Relaxed structures from a DFT study of Al on Ga's site at the threading screw (c-type) dislocation in GaN (P63mc)

They can include metastable forms and reference structures, such as a clean host or a free molecule. Learned potentials proposed many of the starting structures, and made any amorphous part.

The defect in the dipole's cell (AlGa335N336, charge +2, net moment 2 μB), relaxed in r2SCAN:
672
Lattice="17.5781 -19.2567 2.5678 20.6375 19.2567 -2.5087 0 0 10.3674" pbc="T T T"
N 15.374 13.306 -1.383
N 16.965 10.538 -1.337
N 23.312 10.562 -1.307
N 24.892 13.328 -1.293
N 20.137 10.554 -1.244
N 18.54 13.317 -1.185
N 21.717 13.325 -1.16
N 23.286 16.093 -0.987
Ga 13.754 8.702 -0.914
Ga 26.521 8.727 -0.894
N 20.107 16.086 -0.942
Ga 15.346 11.454 -0.795
Ga 15.352 5.955 -0.658
Ga 24.923 5.986 -0.684
Ga 16.945 8.705 -0.683
Ga 23.33 8.727 -0.672
Ga 24.923 11.474 -0.735
Ga 20.137 8.718 -0.6
Ga 18.535 11.461 -0.617
Ga 21.729 11.47 -0.598
Ga 16.93 14.21 -0.564
Ga 18.546 5.965 -0.512
Ga 21.734 5.979 -0.517
Ga 20.123 14.213 -0.456
Ga 23.316 14.22 -0.508
Ga 23.324 3.244 -0.352
Ga 16.961 3.216 -0.331
Ga 20.146 3.226 -0.284
N 4.247 3.239 -0.242
Ga 18.51 16.956 -0.232
Ga 21.696 16.964 -0.22
Ga 12.197 0.483 0.023
Ga 15.385 0.471 -0.014
Ga 18.567 0.471 -0.003
Ga 21.735 0.483 0.006
Ga 24.872 0.517 -0.015
N 32.809 3.208 0.002
N 7.49 3.226 0.073
N 9.239 0.417 0.22
Ga 2.627 2.288 0.239
Ga 23.376 -2.266 0.38
Ga 5.816 2.288 0.371
Ga 34.461 2.258 0.387
N 28.237 -3.175 0.5
Ga 13.822 -2.282 0.467
N 9.052 5.947 0.511
N 31.231 5.962 0.469
Ga 26.55 -2.248 0.622
Ga 31.266 2.239 0.644
N 29.588 3.199 0.643
N 10.62 8.704 0.7
N 29.657 8.728 0.728
Ga 24.974 -5.023 0.787
N 8.941 -3.147 0.775
N 10.735 3.213 0.834
Ga 32.874 5.019 0.846
N 7.426 -5.926 0.914
Ga 12.241 -5.028 0.894
Ga 10.63 -2.267 0.932
Ga 9.04 2.396 0.891
Ga 7.39 5.037 0.882
N 28.069 5.961 0.923
N 12.223 5.946 0.976
N 13.794 8.698 1.042
Ga 10.65 -7.774 1.132
Ga 26.565 -7.787 1.085
N 26.487 8.729 1.062
Ga 28.143 -5.012 1.196
N 31.357 -3.156 1.168
Ga 8.985 7.782 1.155
N 15.39 11.444 1.158
N 24.899 11.495 1.22
N 5.809 -3.165 1.319
N 26.5 3.174 1.334
Ga 29.718 5.025 1.305
N 15.375 5.921 1.298
N 24.907 5.954 1.271
N 16.966 8.689 1.271
N 23.315 8.72 1.282
N 18.552 11.468 1.337
Ga 9.059 -4.995 1.356
N 13.8 3.137 1.44
Ga 10.584 5.037 1.403
N 18.555 5.934 1.442
N 21.733 5.948 1.437
N 20.14 8.708 1.354
N 21.724 11.481 1.355
N 16.97 14.232 1.39
N 23.305 14.253 1.446
Ga 7.476 -7.774 1.492
Ga 29.738 -7.793 1.452
N 34.505 -3.165 1.53
Ga 29.7 -2.223 1.546
Ga 12.166 7.791 1.541
Ga 28.116 7.803 1.537
N 20.133 14.24 1.497
N 16.974 3.166 1.626
N 23.335 3.184 1.606
Ga 31.321 -5.039 1.694
N 7.162 -0.377 1.683
N 28.209 0.375 1.718
N 20.156 3.179 1.672
Ga 13.757 10.536 1.651
Ga 26.521 10.563 1.71
N 18.537 16.997 1.721
N 21.706 17.003 1.735
Ga 5.871 -5.036 1.783
N 4.161 -0.392 1.818
Ga 28.134 2.313 1.825
Ga 26.532 5.06 1.806
Ga 15.35 7.785 1.84
Ga 24.931 7.811 1.841
Ga 15.369 13.254 1.848
Ga 7.388 -2.262 1.897
N 1.016 -0.409 1.86
N 32.86 -0.373 1.876
N 36.054 -0.41 1.931
N 15.407 0.395 1.941
N 24.964 0.418 1.948
Ga 13.757 5.032 1.87
Ga 16.952 10.528 1.894
Ga 23.331 10.559 1.923
Ga 24.923 13.314 1.935
N 12.233 0.291 1.97
N 18.587 0.418 1.954
N 21.772 0.425 1.964
Ga 18.547 7.792 1.995
Ga 21.739 7.806 1.996
Ga 20.139 10.548 1.987
Ga 18.539 13.289 2.045
N 29.461 -0.281 2.096
Ga 12.231 2.228 2.059
Ga 16.954 5.043 2.094
Ga 23.338 5.062 2.077
Ga 21.729 13.302 2.069
Ga 4.239 -2.283 2.194
Ga 32.893 -2.293 2.167
N 2.618 2.349 2.195
Ga 20.148 5.052 2.157
Ga 23.313 16.054 2.24
N 15.394 -16.031 2.308
N 18.608 -16.024 2.254
N 17.014 -2.336 2.269
N 20.207 -2.326 2.255
N 23.41 -2.322 2.339
Ga 8.799 0.346 2.317
Ga 15.387 2.289 2.313
Ga 24.937 2.32 2.273
N 34.442 2.338 2.348
N 5.804 2.372 2.32
Ga 20.12 16.043 2.286
N 13.832 -2.362 2.418
Ga 18.567 2.3 2.391
Ga 21.752 2.309 2.388
N 17 -13.291 2.501
N 20.212 -13.286 2.512
N 18.613 -5.071 2.477
N 21.812 -5.063 2.531
N 13.789 -13.295 2.65
N 18.609 -10.55 2.602
N 17.01 -7.814 2.622
N 20.213 -7.808 2.612
N 15.417 -5.08 2.573
N 26.638 -2.33 2.603
Ga 2.593 0.461 2.597
Ga 5.71 0.468 2.601
N 31.238 2.416 2.644
N 23.427 -13.292 2.695
N 15.402 -10.554 2.677
N 21.817 -10.548 2.684
N 25.01 -5.048 2.743
Ga 13.845 -0.463 2.74
Ga 17.006 -0.454 2.691
Ga 20.18 -0.446 2.695
Ga 23.36 -0.433 2.723
Ga 26.549 -0.421 2.73
Ga 34.474 0.44 2.7
Ga 31.371 0.547 2.693
Ga 37.648 0.452 2.673
Ga 17.013 -16.975 2.805
N 13.812 -7.817 2.785
N 23.415 -7.801 2.756
N 12.23 -5.093 2.845
N 7.423 5.055 2.836
N 32.849 5.077 2.802
N 25.017 -10.552 2.92
N 12.2 -10.54 2.902
N 10.68 -2.424 2.888
N 8.963 2.261 2.855
N 26.602 -7.797 3.041
Ga 18.615 -3.203 2.97
Ga 21.799 -3.192 3.01
Ga 4.197 3.212 2.984
Ga 15.418 -14.228 3.124
Ga 18.606 -14.221 3.061
N 10.609 -7.774 3.089
Ga 15.445 -3.212 3.054
Ga 10.715 -0.542 3.091
N 9.032 7.767 3.113
Ga 21.791 -14.219 3.152
Ga 17.016 -11.472 3.233
Ga 20.201 -11.466 3.239
Ga 17.028 -5.963 3.195
Ga 20.207 -5.954 3.177
N 28.199 -5.059 3.156
Ga 24.993 -3.169 3.189
Ga 32.886 3.203 3.225
Ga 15.431 -8.722 3.333
Ga 18.613 -8.714 3.251
Ga 21.797 -8.708 3.321
Ga 23.388 -5.944 3.31
N 9.008 -4.998 3.316
Ga 12.307 -3.248 3.349
Ga 7.372 3.18 3.283
N 29.64 5.034 3.265
Ga 13.829 -11.471 3.381
Ga 23.384 -11.467 3.405
N 7.432 -7.757 3.449
N 29.785 -7.798 3.409
Ga 13.854 -5.978 3.371
N 10.628 4.975 3.363
Ga 24.974 -8.711 3.541
N 29.918 -2.481 3.504
N 12.206 7.755 3.499
N 28.071 7.795 3.494
Ga 12.24 -8.707 3.561
Ga 26.553 -5.954 3.613
N 31.411 -5.084 3.643
N 13.791 10.531 3.607
Ga 10.652 -11.466 3.673
Ga 10.656 -5.941 3.716
N 5.842 -4.984 3.741
Ga 28.173 -3.242 3.723
Ga 8.977 5.93 3.735
Ga 31.296 5.952 3.694
N 26.488 10.564 3.666
N 27.991 2.257 3.791
N 13.798 4.989 3.827
N 26.473 5.037 3.762
N 15.379 7.765 3.795
N 24.899 7.799 3.796
N 16.967 10.536 3.847
N 15.379 13.302 3.8
Ga 9.063 -8.697 3.893
Ga 28.149 -8.714 3.875
N 7.427 -2.183 3.855
Ga 29.663 3.225 3.88
N 18.556 7.779 3.947
N 21.728 7.794 3.949
Ga 10.573 8.701 3.928
N 20.138 10.554 3.94
N 23.313 10.562 3.877
N 24.893 13.329 3.891
Ga 29.747 -5.973 4.044
Ga 9.074 -3.182 3.974
N 12.241 2.181 4.005
Ga 10.569 3.15 4.007
N 16.971 5.012 4.048
N 23.312 5.036 4.03
Ga 29.704 8.721 3.955
N 18.541 13.318 3.999
N 21.718 13.325 4.024
Ga 7.473 -5.938 4.142
N 32.97 -2.258 4.117
N 4.251 -2.236 4.149
Ga 29.753 -0.721 4.117
N 20.145 5.025 4.11
N 24.89 2.282 4.226
Ga 12.16 5.939 4.204
Ga 28.112 5.977 4.152
N 20.108 16.087 4.242
N 23.287 16.093 4.197
N 15.387 2.248 4.266
N 18.565 2.264 4.345
N 21.737 2.273 4.342
Ga 13.754 8.701 4.27
Ga 26.522 8.728 4.29
Ga 31.392 -3.317 4.419
Ga 15.348 11.451 4.389
Ga 24.923 11.474 4.448
Ga 5.884 -3.188 4.542
N 2.642 0.498 4.55
N 5.864 0.521 4.539
Ga 15.351 5.953 4.525
Ga 24.925 5.987 4.501
Ga 16.945 8.704 4.501
Ga 23.33 8.726 4.512
N 16.982 -0.489 4.646
N 37.658 0.49 4.628
Ga 26.51 3.264 4.562
Ga 20.137 8.718 4.584
Ga 18.536 11.461 4.567
Ga 21.73 11.47 4.586
Ga 16.932 14.212 4.619
N 13.779 -0.506 4.699
N 20.169 -0.482 4.65
N 23.339 -0.478 4.678
N 26.47 -0.456 4.702
N 31.255 0.402 4.658
N 34.459 0.479 4.657
Ga 13.756 3.208 4.658
Ga 18.547 5.964 4.671
Ga 21.736 5.978 4.667
Ga 20.124 14.213 4.728
Ga 23.317 14.22 4.676
N 17.003 -16.919 4.762
Ga 34.515 -3.226 4.755
Ga 23.33 3.243 4.833
N 18.603 -3.226 4.925
Ga 7.506 -0.439 4.911
Ga 28.007 0.605 4.914
N 4.252 3.233 4.942
Ga 16.961 3.215 4.852
Ga 20.15 3.225 4.9
N 18.605 -14.177 5.015
N 15.395 -3.231 5.011
N 21.813 -3.22 4.967
Ga 4.25 -0.457 5.047
Ga 18.512 16.958 4.952
Ga 21.697 16.964 4.964
N 15.404 -14.183 5.079
N 21.803 -14.17 5.106
N 17.007 -5.967 5.149
N 20.215 -5.963 5.131
Ga 1.046 -0.462 5.088
Ga 32.868 -0.509 5.121
N 10.498 -0.429 5.079
N 17.007 -11.444 5.187
N 20.21 -11.439 5.192
N 18.611 -8.704 5.205
N 25.033 -3.207 5.152
Ga 36.069 -0.475 5.155
Ga 12.214 0.476 5.183
Ga 15.393 0.47 5.165
Ga 18.575 0.471 5.181
Ga 21.749 0.483 5.191
Ga 24.899 0.517 5.161
N 32.808 3.213 5.186
N 13.805 -11.444 5.336
N 15.406 -8.706 5.288
N 21.818 -8.704 5.276
N 13.799 -5.965 5.328
N 23.425 -5.96 5.267
N 12.179 -3.216 5.311
N 7.498 3.223 5.258
N 23.413 -11.451 5.359
Ga 2.629 2.286 5.422
Ga 15.418 -16.06 5.533
Ga 18.599 -16.05 5.482
N 12.2 -8.702 5.517
N 25.019 -8.715 5.497
Ga 17.012 -2.284 5.497
Ga 20.198 -2.279 5.483
N 9.305 0.32 5.463
N 10.609 -11.462 5.63
N 26.627 -5.95 5.572
Ga 23.386 -2.266 5.566
Ga 5.825 2.281 5.551
Ga 34.458 2.263 5.575
Ga 17.012 -13.302 5.73
Ga 20.193 -13.295 5.741
N 10.591 -5.937 5.676
Ga 18.612 -5.036 5.707
N 28.271 -3.155 5.686
Ga 13.833 -2.284 5.651
N 9.051 5.949 5.694
N 31.232 5.969 5.653
Ga 18.608 -10.544 5.833
N 9.02 -8.699 5.85
N 28.199 -8.726 5.832
Ga 20.205 -7.788 5.843
Ga 15.429 -5.04 5.803
Ga 21.799 -5.029 5.76
Ga 26.576 -2.248 5.816
N 29.592 3.222 5.829
Ga 13.836 -13.3 5.876
Ga 23.375 -13.301 5.923
Ga 15.425 -10.547 5.908
Ga 21.793 -10.542 5.913
Ga 17.02 -7.792 5.853
Ga 31.263 2.28 5.869
N 10.62 8.703 5.884
N 29.657 8.732 5.912
Ga 13.835 -7.794 6.016
Ga 23.391 -7.785 5.984
N 29.794 -5.952 6.001
Ga 24.981 -5.018 5.971
N 8.956 -3.151 5.955
N 10.731 3.214 6.006
Ga 32.875 5.027 6.032
Ga 24.978 -10.551 6.147
Ga 12.241 -10.544 6.129
N 7.429 -5.926 6.099
Ga 12.248 -5.035 6.077
Ga 10.651 -2.273 6.087
Ga 9.048 2.396 6.065
Ga 7.392 5.035 6.066
N 28.067 5.966 6.107
N 12.222 5.945 6.16
N 13.794 8.698 6.225
N 26.487 8.732 6.245
Ga 10.651 -7.774 6.316
Ga 26.568 -7.782 6.269
N 31.385 -3.169 6.35
Ga 8.984 7.783 6.339
N 15.391 11.442 6.342
Ga 28.156 -5 6.383
N 24.899 11.497 6.403
Ga 9.064 -4.995 6.539
N 5.812 -3.165 6.501
N 26.514 3.164 6.517
Ga 29.716 5.037 6.494
N 15.376 5.923 6.481
N 24.91 5.951 6.455
N 16.967 8.689 6.454
N 20.141 8.707 6.537
N 23.317 8.72 6.466
N 18.553 11.466 6.52
N 21.726 11.48 6.539
Ga 29.74 -7.792 6.636
N 13.802 3.144 6.618
Ga 10.582 5.037 6.581
N 18.557 5.933 6.626
N 21.736 5.945 6.621
N 16.973 14.228 6.572
N 23.306 14.253 6.63
Ga 7.477 -7.774 6.676
N 34.51 -3.161 6.713
Ga 12.165 7.791 6.724
Ga 28.115 7.807 6.722
N 20.135 14.238 6.681
Ga 29.763 -2.21 6.761
N 16.976 3.167 6.809
N 23.343 3.178 6.79
Ga 13.758 10.536 6.835
Ga 31.33 -5.043 6.882
N 7.172 -0.378 6.872
N 28.341 0.353 6.868
N 20.16 3.177 6.856
Ga 26.522 10.566 6.894
N 18.541 16.995 6.905
N 21.708 17.002 6.918
Ga 5.872 -5.037 6.967
N 1.014 -0.409 7.043
N 4.163 -0.393 6.997
Ga 28.151 2.305 7.029
Ga 26.536 5.057 6.993
Ga 15.351 7.785 7.024
Ga 24.932 7.81 7.025
Ga 15.37 13.254 7.032
Ga 7.395 -2.275 7.076
N 32.814 -0.351 7.093
N 36.048 -0.408 7.113
N 12.244 0.319 7.147
N 15.409 0.4 7.123
N 18.59 0.418 7.137
N 21.783 0.423 7.148
N 24.997 0.406 7.124
Ga 13.758 5.036 7.053
Ga 16.953 10.527 7.078
Ga 23.333 10.559 7.107
Ga 24.924 13.317 7.119
N 29.641 -0.244 7.231
Ga 12.227 2.253 7.235
Ga 18.548 7.791 7.178
Ga 21.74 7.804 7.18
Ga 20.14 10.547 7.17
Ga 18.541 13.287 7.228
Ga 16.956 5.044 7.278
Ga 20.15 5.051 7.341
Ga 23.341 5.058 7.261
Ga 21.73 13.301 7.253
N 18.609 -16.026 7.438
Ga 4.24 -2.284 7.378
N 20.209 -2.326 7.439
Ga 32.903 -2.284 7.356
N 2.62 2.348 7.378
Ga 23.314 16.054 7.424
N 15.392 -16.033 7.49
N 17.013 -2.334 7.453
N 23.415 -2.325 7.523
Ga 8.779 0.359 7.493
Ga 15.387 2.294 7.496
Ga 24.947 2.311 7.458
N 34.442 2.342 7.532
N 5.811 2.37 7.5
Ga 20.123 16.041 7.47
N 13.829 -2.349 7.604
Ga 18.569 2.301 7.574
Ga 21.756 2.308 7.572
N 17 -13.291 7.685
N 20.214 -13.288 7.696
N 18.612 -5.07 7.661
N 21.812 -5.064 7.714
N 13.79 -13.292 7.833
N 18.608 -10.55 7.786
N 17.009 -7.812 7.806
N 20.213 -7.808 7.796
N 15.414 -5.075 7.757
N 26.649 -2.346 7.789
Ga 2.592 0.46 7.78
Ga 5.702 0.469 7.785
N 31.248 2.367 7.833
N 23.427 -13.294 7.881
N 15.402 -10.551 7.862
N 21.817 -10.549 7.868
N 23.414 -7.802 7.939
N 25.01 -5.052 7.925
Ga 13.856 -0.453 7.928
Ga 17.008 -0.452 7.875
Ga 20.185 -0.446 7.879
Ga 23.372 -0.436 7.907
Ga 26.569 -0.443 7.942
Ga 34.463 0.443 7.881
Al 31.352 0.549 7.908
Ga 37.644 0.453 7.856
Ga 17.013 -16.975 7.99
N 13.809 -7.809 7.969
N 12.222 -5.074 8.031
N 8.979 2.226 8.035
N 7.433 5.039 8.019
N 32.846 5.072 7.987
N 25.016 -10.552 8.103
N 12.2 -10.535 8.086
N 10.665 -2.361 8.056
Ga 18.606 -14.222 8.245
N 26.602 -7.799 8.224
Ga 15.442 -3.208 8.239
Ga 18.615 -3.202 8.154
Ga 21.8 -3.192 8.194
Ga 4.2 3.21 8.168
Ga 15.418 -14.228 8.308
Ga 21.792 -14.222 8.336
N 10.608 -7.767 8.273
N 28.2 -5.065 8.34
Ga 10.806 -0.498 8.263
N 9.032 7.763 8.297
Ga 17.015 -11.471 8.417
Ga 20.201 -11.467 8.423
Ga 18.613 -8.713 8.435
Ga 17.025 -5.961 8.378
Ga 20.207 -5.953 8.361
Ga 24.994 -3.174 8.375
Ga 32.876 3.195 8.408
Ga 15.429 -8.718 8.517
Ga 21.796 -8.709 8.505
Ga 23.388 -5.945 8.494
N 9.01 -4.978 8.501
Ga 12.295 -3.227 8.525
Ga 7.375 3.165 8.476
N 10.63 4.973 8.544
N 29.636 5.025 8.454
Ga 13.829 -11.468 8.566
Ga 23.384 -11.468 8.589
N 7.434 -7.751 8.633
N 29.785 -7.8 8.593
Ga 13.849 -5.968 8.555
Ga 12.239 -8.703 8.745
Ga 24.973 -8.712 8.724
N 29.919 -2.486 8.688
N 12.206 7.756 8.682
N 28.069 7.793 8.679
Ga 26.554 -5.956 8.795
N 31.413 -5.087 8.831
N 13.79 10.531 8.79
N 26.487 10.563 8.85
Ga 10.653 -11.461 8.858
Ga 10.652 -5.933 8.902
N 5.843 -4.976 8.925
Ga 28.185 -3.245 8.908
N 26.468 5.034 8.947
Ga 8.98 5.927 8.92
Ga 31.294 5.946 8.879
N 7.424 -2.159 9.036
N 27.965 2.235 8.976
N 13.8 4.991 9.01
N 15.379 7.767 8.979
N 24.898 7.799 8.979
Ga 9.063 -8.694 9.078
Ga 28.149 -8.714 9.058
Ga 29.639 3.209 9.063
N 18.555 7.781 9.131
N 21.727 7.794 9.133
Ga 10.573 8.7 9.111
Ga 29.703 8.719 9.139
Ga 29.748 -5.975 9.227
Ga 9.063 -3.162 9.168
N 12.254 2.189 9.184
Ga 10.607 3.168 9.229
N 16.97 5.013 9.232
N 23.309 5.037 9.213
Ga 7.474 -5.93 9.326
N 32.979 -2.271 9.302
N 4.249 -2.232 9.333
Ga 29.737 -0.71 9.337
N 20.143 5.026 9.294
Ga 28.108 5.973 9.337
N 15.388 2.248 9.45
N 24.877 2.278 9.408
Ga 12.164 5.942 9.388
N 18.562 2.264 9.528
N 21.731 2.274 9.525
Ga 31.388 -3.312 9.598
Ga 5.886 -3.178 9.728
N 2.637 0.5 9.733
N 5.836 0.535 9.716
Ga 26.504 3.251 9.742
N 16.973 -0.489 9.83
N 20.158 -0.483 9.833
N 31.311 0.409 9.798
N 34.485 0.48 9.836
N 37.664 0.49 9.81
Ga 13.762 3.21 9.846
N 17.003 -16.918 9.946
Ga 34.522 -3.233 9.94
N 13.762 -0.499 9.883
N 23.315 -0.48 9.859
N 26.4 -0.479 9.896
N 18.598 -3.226 10.109
Ga 7.473 -0.405 10.115
Ga 28.004 0.505 10.099
N 18.605 -14.177 10.199
N 15.387 -3.228 10.195
N 21.804 -3.223 10.15
Ga 4.242 -0.453 10.235
N 10.426 -0.352 10.221
N 15.404 -14.183 10.263
N 21.805 -14.172 10.289
N 17.003 -5.966 10.332
N 20.212 -5.965 10.315
N 25.014 -3.219 10.335
Ga 1.047 -0.463 10.271
Ga 32.888 -0.508 10.268
Ga 36.079 -0.476 10.338
N 17.006 -11.444 10.37
N 20.21 -11.441 10.376
N 18.61 -8.704 10.388
N 23.416 -11.458 10.543
N 13.803 -11.445 10.52
N 15.403 -8.705 10.471
N 21.817 -8.708 10.459
N 13.792 -5.96 10.511
N 23.419 -5.965 10.451
N 12.156 -3.199 10.487
Ga 15.417 -16.06 10.718
Ga 18.6 -16.051 10.666
N 12.197 -8.702 10.701
N 25.016 -8.72 10.681
Ga 17.006 -2.284 10.682
Ga 20.192 -2.28 10.666
N 10.607 -11.465 10.815
N 26.617 -5.959 10.754
Ga 17.012 -13.302 10.914
Ga 20.195 -13.297 10.925
N 10.587 -5.935 10.86
Ga 18.61 -5.036 10.891
Ga 21.795 -5.031 10.943
Ga 18.608 -10.545 11.016
N 9.019 -8.7 11.034
N 28.197 -8.728 11.015
Ga 17.018 -7.792 11.037
Ga 20.204 -7.79 11.026
Ga 15.425 -5.038 10.987
Ga 13.833 -13.303 11.06
Ga 23.38 -13.309 11.106
Ga 15.424 -10.548 11.091
Ga 21.794 -10.546 11.096
Ga 13.832 -7.792 11.199
Ga 23.389 -7.789 11.168
N 29.787 -5.953 11.184
Ga 24.978 -10.555 11.331
Ga 12.239 -10.545 11.313
